Relaxed surfaces of GeCu3S4 (Pmn21)

Miller indices refer to the conventional cell with roughly a = 7.3 Å, b = 6.4 Å, c = 6.1 Å. A slab's termination, or an adsorbate's site, needn't be the most stable one. Unless it was free, the lattice is the bulk crystal's, which may come from another functional.

A (010) slab (12 Cu, 4 Ge and 16 S atoms), relaxed in r2SCAN+rVV10:
32
Lattice="6.1274 0 0 0 7.2964 0 0 0 24.7387" pbc="T T F"
S 3.816 1.838 6.919
S 3.816 5.458 6.919
Cu 5.883 1.808 7.606
Cu 5.883 5.488 7.606
S 0.873 3.648 8.018
Ge 3.149 3.648 8.032
Cu 3.151 0 8.114
S 0.873 0 8.217
Cu 0.009 3.648 10.137
S 3.879 3.648 10.191
Ge 0.046 0 10.318
S 3.915 0 10.263
S 0.801 1.848 11.338
Cu 3.066 1.831 11.263
S 0.801 5.449 11.338
Cu 3.066 5.465 11.263
S 3.865 1.8 13.401
S 3.865 5.496 13.401
Cu 0.003 1.817 13.476
Cu 0.003 5.48 13.476
Ge 3.109 3.648 14.42
S 0.815 0 14.548
S 0.851 3.648 14.475
Cu 3.073 0 14.602
S 3.937 3.648 16.522
Cu 0.087 3.648 16.625
Ge 0.086 0 16.707
S 3.937 0 16.721
Cu 2.82 1.84 17.132
Cu 2.82 5.456 17.132
S 0.753 1.81 17.82
S 0.753 5.487 17.82

A (110) slab (18 Cu, 6 Ge and 24 S atoms), relaxed in r2SCAN+rVV10:
48
Lattice="6.1274 0 0 0 9.6719 0 0 0 27.6879" pbc="T T F"
S 0.771 9.127 6.94
S 3.912 6.786 7.447
Cu 2.832 8.708 7.582
Cu 6.012 7.34 7.891
S 0.733 2.825 8.138
S 3.891 0.76 8.509
Ge 0.047 0.768 8.579
Cu 2.802 2.645 8.813
S 0.892 6.149 9.447
Ge 3.151 6.211 9.444
Cu 0.058 4.1 9.873
S 3.926 4.152 9.943
Cu 3.065 0.039 10.509
S 0.795 0.034 10.599
Cu 0.013 7.592 10.967
S 3.881 7.638 11.039
S 0.817 3.485 11.913
Cu 3.072 3.487 11.941
S 3.853 1.364 12.209
Cu 6.115 1.406 12.209
Cu 3.06 6.933 13.022
S 0.796 6.953 13.033
Ge 0.021 4.893 13.477
S 3.897 4.892 13.506
S 0.833 0.691 14.182
Ge 3.085 0.69 14.211
S 3.86 8.302 14.655
Cu 6.124 8.322 14.666
S 0.789 4.218 15.479
Cu 3.051 4.177 15.479
Cu 0.008 2.096 15.747
S 3.881 2.098 15.775
S 0.818 7.617 16.649
Cu 3.077 7.663 16.721
S 3.859 5.548 17.089
Cu 0.002 5.544 17.178
S 0.862 1.431 17.745
Cu 3.121 1.483 17.815
Ge 0.088 9.043 18.244
S 3.956 9.105 18.241
Cu 5.866 2.938 18.875
Ge 3.11 4.815 19.109
S 0.828 4.823 19.178
S 3.796 2.758 19.55
Cu 2.948 7.914 19.797
Cu 5.896 6.547 20.106
S 0.849 8.469 20.241
S 3.835 6.128 20.748

A (120) slab (24 Cu, 8 Ge and 32 S atoms), relaxed in r2SCAN+rVV10:
64
Lattice="6.1274 0 0 0 15.9141 0 0 0 26.7687" pbc="T T F"
S 3.837 3.946 6.987
S 0.834 6.348 7.289
Cu 5.89 4.451 7.585
Cu 2.92 5.79 7.789
S 3.803 0.67 8.434
S 0.837 2.815 8.64
Ge 3.122 2.764 8.728
Cu 5.865 0.977 9.064
S 3.934 7.205 9.148
Ge 0.088 7.17 9.218
S 0.766 9.267 9.404
S 3.845 13.323 9.851
Cu 2.847 8.926 9.972
Cu 3.126 15.449 10.283
S 0.86 15.494 10.362
Cu 5.911 13.558 10.51
Cu 6.123 3.709 10.572
S 3.856 3.723 10.662
Cu 3.072 5.866 10.795
S 0.798 5.838 10.912
Cu 0.079 9.993 11.437
S 3.941 10.073 11.486
Ge 3.161 12.191 11.623
S 0.909 12.085 11.665
S 3.905 0.417 12.231
Ge 0.035 0.449 12.278
Cu 3.05 2.499 12.382
S 0.786 2.555 12.414
Cu 0.004 6.709 12.85
S 3.867 6.681 12.795
S 0.852 8.783 13.176
Cu 3.11 8.807 13.201
Cu 0.046 12.985 13.567
S 3.915 13.009 13.593
Cu 3.068 15.083 13.919
S 0.804 15.111 13.974
S 3.85 3.323 14.355
Cu 6.114 3.379 14.386
Ge 3.098 5.429 14.491
S 0.842 5.462 14.537
Ge 0.097 9.601 15.146
S 3.973 9.707 15.104
S 0.878 11.719 15.283
Cu 3.143 11.799 15.331
S 3.862 0.04 15.857
Cu 0.009 0.012 15.974
S 0.792 2.155 16.107
Cu 3.059 2.169 16.197
Cu 2.847 8.234 16.259
S 3.924 6.298 16.407
Cu 0.063 6.343 16.485
Cu 5.911 12.866 16.797
S 0.781 8.469 16.918
S 3.829 12.526 17.365
S 0.871 14.588 17.62
Ge 3.152 14.622 17.551
Cu 2.801 4.901 17.704
Ge 0.058 3.115 18.04
S 3.901 3.063 18.128
S 0.739 5.208 18.334
Cu 5.984 0.088 18.98
Cu 2.826 1.427 19.184
S 3.898 15.445 19.479
S 0.774 1.932 19.781
